Relaxed structures: Fm-3m SrS(100) on F-43m GaAs(110)

6 cells of SrS(100) on 5 of GaAs(110), with [01-3] along [1-11]; the film is strained by +4.8% and −1.2% in the plane and −0.4% along its normal. The learned potential PET-MAD placed the film on the substrate, for up to three pairs of terminations. DFT then relaxed up to 6 Å on each side of the interface, with the rest of the substrate held and the rest of the film rigid, and the same atoms of each slab alone.

The interface (60 As, 60 Ga, 36 S and 36 Sr atoms), relaxed in r2SCAN+rVV10:
192
Lattice="-7.9899 5.6497 0 -3.9949 -11.2994 0 0 0 53.76" pbc="T T F"
As -4.003 -10.071 6.667
As -7.998 -4.421 6.667
As -4.003 -4.421 6.667
As -7.998 1.229 6.667
As -4.003 1.229 6.667
Ga -6 -8.879 7.336
Ga -9.995 -3.229 7.336
Ga -6 -3.229 7.336
Ga -2.005 -3.229 7.336
Ga -6 2.421 7.336
Ga -3.996 -11.285 8.82
Ga -7.991 -5.635 8.82
Ga -3.996 -5.635 8.82
Ga -7.991 0.015 8.82
Ga -3.996 0.015 8.82
As -9.99 -7.053 8.92
As -5.995 -7.053 8.92
As -9.99 -1.403 8.92
As -5.995 -1.403 8.92
As -2 -1.403 8.92
As -3.996 -9.912 10.886
Ga -5.992 -8.489 10.918
As -7.991 -4.263 10.886
As -3.996 -4.263 10.886
Ga -9.988 -2.839 10.918
Ga -5.992 -2.839 10.918
Ga -1.998 -2.839 10.918
As -7.991 1.387 10.886
As -3.996 1.387 10.886
Ga -5.993 2.811 10.918
As -5.992 -7.062 12.899
Ga -7.99 -5.65 12.899
Ga -3.995 -5.65 12.899
As -9.987 -1.412 12.899
As -5.992 -1.412 12.899
As -1.998 -1.412 12.899
Ga -7.99 0 12.899
Ga -3.995 0 12.899
Ga 0 0 12.899
As -5.992 4.237 12.899
As -3.995 -9.887 14.897
Ga -5.992 -8.475 14.897
As -7.99 -4.237 14.897
As -3.995 -4.237 14.897
Ga -9.987 -2.825 14.897
Ga -5.992 -2.825 14.897
Ga -1.998 -2.825 14.897
As -7.99 1.412 14.897
As -3.995 1.412 14.897
Ga -5.992 2.825 14.897
As -5.992 -7.062 16.894
Ga -7.99 -5.65 16.894
Ga -3.995 -5.65 16.894
As -9.987 -1.412 16.894
As -5.992 -1.412 16.894
As -1.998 -1.412 16.894
Ga -7.99 0 16.894
Ga -3.995 0 16.894
Ga 0 0 16.894
As -5.992 4.237 16.894
As -3.995 -9.887 18.892
Ga -5.992 -8.475 18.892
As -7.99 -4.237 18.892
As -3.995 -4.237 18.892
Ga -9.987 -2.825 18.892
Ga -5.992 -2.825 18.892
Ga -1.998 -2.825 18.892
As -7.99 1.412 18.892
As -3.995 1.412 18.892
Ga -5.992 2.825 18.892
As -5.992 -7.062 20.889
Ga -7.99 -5.65 20.889
Ga -3.995 -5.65 20.889
As -9.987 -1.412 20.889
As -5.992 -1.412 20.889
As -1.998 -1.412 20.889
Ga -7.99 0 20.889
Ga -3.995 0 20.889
Ga 0 0 20.889
As -5.992 4.237 20.889
As -3.995 -9.887 22.887
Ga -5.992 -8.475 22.887
As -7.99 -4.237 22.887
As -3.995 -4.237 22.887
Ga -9.987 -2.825 22.887
Ga -5.992 -2.825 22.887
Ga -1.998 -2.825 22.887
As -7.99 1.412 22.887
As -3.995 1.412 22.887
Ga -5.992 2.825 22.887
Ga -0.009 -0.026 24.849
As -5.987 -7.053 24.877
Ga -7.998 -5.662 24.859
Ga -3.985 -5.637 24.888
As -9.976 -1.402 24.877
As -5.998 -1.43 24.905
As -1.998 -1.448 24.886
Ga -7.98 0.023 24.945
Ga -3.995 -0.029 24.854
As -5.999 4.203 24.912
As -4.006 -9.832 26.805
As -7.973 -4.194 26.84
As -4.001 1.427 26.832
Ga -6.031 -8.445 26.892
As -3.973 -4.22 26.918
Ga -9.982 -2.794 26.889
Ga -1.926 -2.816 26.937
Ga -5.962 -2.774 26.976
As -7.997 1.329 27.042
Ga -6.042 2.786 26.951
Ga -8.007 -6.044 28.358
Ga -3.955 -0.369 28.428
Ga -7.978 5.298 28.356
Ga -4.024 -6.088 28.476
As -10.014 -1.644 29.011
As -6.007 4.1 29.038
As -6.049 -7.268 29.077
As -1.946 -1.562 29.066
As -5.94 -1.545 29.093
Ga -8.041 -0.167 29.107
S -8.361 0.529 31.358
Sr -7.474 3.375 31.994
S -10.583 -5.136 32.117
Sr -3.682 -4.132 32.128
Sr -9.565 -2.403 32.091
Sr -5.453 -0.501 32.141
Sr -5.558 -9.823 32.152
S -4.48 -6.974 32.216
Sr -7.519 -6.16 32.166
S -6.597 -3.342 32.214
S -4.504 2.317 32.159
S -2.57 -1.373 32.282
S -7.537 3.273 35.042
S -5.524 -9.861 35.122
Sr -4.53 -7.038 35.126
S -7.556 -6.121 35.123
Sr -10.542 -5.168 35.09
S -3.481 -4.226 35.086
Sr -6.563 -3.295 35.125
S -9.519 -2.304 35.087
Sr -2.519 -1.389 35.146
S -5.605 -0.457 35.109
Sr -4.543 2.353 35.103
Sr -8.525 0.487 35.172
Sr -5.538 -9.875 38.106
S -4.54 -7.05 38.106
Sr -7.536 -6.108 38.106
S -10.532 -5.167 38.106
Sr -3.541 -4.225 38.106
S -6.537 -3.283 38.106
Sr -9.533 -2.342 38.106
S -2.542 -1.4 38.106
Sr -5.538 -0.458 38.106
S -8.534 0.483 38.106
S -4.54 2.366 38.106
Sr -7.536 3.308 38.106
S -5.538 -9.875 41.106
Sr -4.54 -7.05 41.106
S -7.536 -6.108 41.106
Sr -10.532 -5.167 41.106
S -3.541 -4.225 41.106
Sr -6.537 -3.283 41.106
S -9.533 -2.342 41.106
Sr -2.542 -1.4 41.106
S -5.538 -0.458 41.106
Sr -8.534 0.483 41.106
Sr -4.54 2.366 41.106
S -7.536 3.308 41.106
Sr -5.53 -9.874 44.11
S -4.538 -7.047 44.096
Sr -7.527 -6.107 44.11
S -10.53 -5.163 44.096
Sr -3.533 -4.224 44.11
S -6.536 -3.28 44.096
Sr -9.525 -2.341 44.11
S -2.541 -1.397 44.096
Sr -5.53 -0.458 44.11
S -8.533 0.486 44.096
S -4.538 2.37 44.096
Sr -7.527 3.309 44.11
Sr -4.536 -7.052 47.031
Sr -10.528 -5.169 47.031
Sr -6.533 -3.285 47.031
Sr -2.538 -1.402 47.031
Sr -8.531 0.481 47.031
Sr -4.536 2.364 47.031
S -5.535 -9.876 47.081
S -7.532 -6.11 47.081
S -3.537 -4.226 47.081
S -9.53 -2.343 47.081
S -5.535 -0.46 47.081
S -7.532 3.307 47.081

The strained slab of Fm-3m SrS(100) alone (36 S and 36 Sr atoms), relaxed in r2SCAN+rVV10:
72
Lattice="-7.9899 5.6497 0 -3.9949 -11.2994 0 0 0 28" pbc="T T F"
S -4.536 -7.051 6.525
S -10.531 -5.166 6.522
S -6.534 -3.286 6.523
S -2.539 -1.402 6.525
S -8.533 0.481 6.523
S -4.536 2.365 6.523
Sr -5.533 -9.879 6.574
Sr -7.534 -6.112 6.577
Sr -3.538 -4.227 6.575
Sr -9.531 -2.342 6.575
Sr -5.534 -0.463 6.574
Sr -7.533 3.304 6.575
S -5.538 -9.874 9.512
Sr -4.539 -7.05 9.497
S -7.536 -6.108 9.513
Sr -10.533 -5.168 9.496
S -3.544 -4.224 9.513
Sr -6.538 -3.284 9.496
S -9.536 -2.341 9.513
Sr -2.541 -1.399 9.496
S -5.539 -0.459 9.514
Sr -8.534 0.48 9.496
Sr -4.538 2.363 9.495
S -7.538 3.307 9.514
Sr -5.541 -9.875 12.503
S -4.542 -7.05 12.503
Sr -7.538 -6.109 12.503
S -10.534 -5.167 12.503
Sr -3.543 -4.225 12.503
S -6.539 -3.284 12.503
Sr -9.535 -2.342 12.503
S -2.544 -1.4 12.503
Sr -5.54 -0.459 12.503
S -8.537 0.483 12.503
S -4.542 2.366 12.503
Sr -7.538 3.308 12.503
S -5.541 -9.875 15.503
Sr -4.542 -7.05 15.503
S -7.538 -6.109 15.503
Sr -10.534 -5.167 15.503
S -3.543 -4.225 15.503
Sr -6.539 -3.284 15.503
S -9.535 -2.342 15.503
Sr -2.544 -1.4 15.503
S -5.54 -0.459 15.503
Sr -8.537 0.483 15.503
Sr -4.542 2.366 15.503
S -7.538 3.308 15.503
Sr -5.532 -9.874 18.507
S -4.54 -7.047 18.494
Sr -7.53 -6.108 18.507
S -10.533 -5.164 18.494
Sr -3.535 -4.224 18.507
S -6.538 -3.28 18.494
Sr -9.527 -2.341 18.507
S -2.543 -1.397 18.494
Sr -5.532 -0.458 18.507
S -8.535 0.486 18.494
S -4.54 2.369 18.494
Sr -7.53 3.308 18.507
Sr -4.538 -7.052 21.428
Sr -10.53 -5.169 21.428
Sr -6.536 -3.286 21.428
Sr -2.541 -1.402 21.428
Sr -8.533 0.481 21.428
Sr -4.538 2.364 21.428
S -5.537 -9.876 21.478
S -7.534 -6.11 21.478
S -3.539 -4.227 21.478
S -9.532 -2.343 21.478
S -5.537 -0.46 21.478
S -7.534 3.306 21.478
